Relaxed structures: P42/mnm CrO2(100) on P3121 Te(10-10)

2 cells of CrO2(100) on 1 of Te(10-10), with [010] along [1-210]; the film is strained by +2.1% and +1.4% in the plane and −1.9% along its normal. The learned potential PET-MAD placed the film on the substrate, for up to three pairs of terminations. DFT then relaxed up to 6 Å on each side of the interface, with the rest of the substrate held and the rest of the film rigid, and the same atoms of each slab alone.

The interface (12 Cr, 24 O and 18 Te atoms), relaxed in r2SCAN+rVV10:
54
Lattice="4.4666 0 0 0 5.9503 0 0 0 50.4" pbc="T T F"
Te 2.749 5.838 7.343
Te 1.069 1.902 8.256
Te 2.817 3.876 9.368
Te 0.573 5.936 11.263
Te 3.282 1.983 12.277
Te 0.592 3.967 13.303
Te 2.826 0 15.119
Te 1.048 1.983 16.145
Te 2.826 3.967 17.171
Te 0.592 0 18.987
Te 3.282 1.983 20.013
Te 0.592 3.967 21.039
Te 2.826 0 22.855
Te 1.048 1.983 23.881
Te 2.82 3.963 24.924
Te 0.472 0.057 26.749
Te 3.209 2.046 27.724
Te 0.447 4.025 28.768
O 2.24 5.764 30.511
O 2.206 2.649 30.561
Cr 2.722 1.215 31.48
Cr 2.871 4.205 31.479
O 3.87 2.671 32.175
O 3.859 5.721 32.191
O 1.551 1.215 32.739
O 1.547 4.2 32.72
Cr 0.636 2.721 33.603
Cr 0.636 5.673 33.609
O 4.238 1.222 34.422
O 4.222 4.193 34.405
O 2.004 2.711 34.888
O 2.004 5.681 34.891
Cr 2.87 1.222 35.749
Cr 2.862 4.196 35.755
O 3.745 2.708 36.589
O 3.745 5.683 36.589
O 1.511 1.22 37.044
O 1.511 4.195 37.044
Cr 0.63 2.708 37.897
Cr 0.63 5.683 37.897
O 4.215 1.22 38.75
O 4.215 4.195 38.75
O 1.982 2.708 39.205
O 1.982 5.683 39.205
Cr 2.863 1.22 40.058
Cr 2.863 4.195 40.058
O 3.745 2.708 40.912
O 3.745 5.683 40.912
O 1.511 1.22 41.366
O 1.511 4.195 41.366
Cr 0.63 2.708 42.22
Cr 0.63 5.683 42.22
O 4.215 1.22 43.073
O 4.215 4.195 43.073

The strained slab of P42/mnm CrO2(100) alone (12 Cr and 24 O atoms), relaxed in r2SCAN+rVV10:
36
Lattice="4.4666 0 0 0 5.9503 0 0 0 25.6" pbc="T T F"
O 2.685 2.857 6.537
O 2.685 5.832 6.537
Cr 3.193 1.369 7.453
Cr 3.193 4.344 7.453
O 4.282 2.853 8.191
O 4.282 5.828 8.191
O 1.969 1.364 8.715
O 1.969 4.339 8.715
Cr 1.052 2.85 9.59
Cr 1.052 5.825 9.59
O 0.194 1.364 10.406
O 0.194 4.339 10.406
O 2.422 2.853 10.876
O 2.422 5.828 10.876
Cr 3.283 1.364 11.737
Cr 3.283 4.339 11.737
O 4.163 2.852 12.572
O 4.163 5.827 12.572
O 1.93 1.365 13.028
O 1.93 4.34 13.028
Cr 1.048 2.852 13.881
Cr 1.048 5.827 13.881
O 0.167 1.365 14.734
O 0.167 4.34 14.734
O 2.4 2.852 15.189
O 2.4 5.827 15.189
Cr 3.282 1.365 16.042
Cr 3.282 4.34 16.042
O 4.163 2.852 16.895
O 4.163 5.827 16.895
O 1.93 1.365 17.35
O 1.93 4.34 17.35
Cr 1.048 2.852 18.203
Cr 1.048 5.827 18.203
O 0.167 1.365 19.056
O 0.167 4.34 19.056
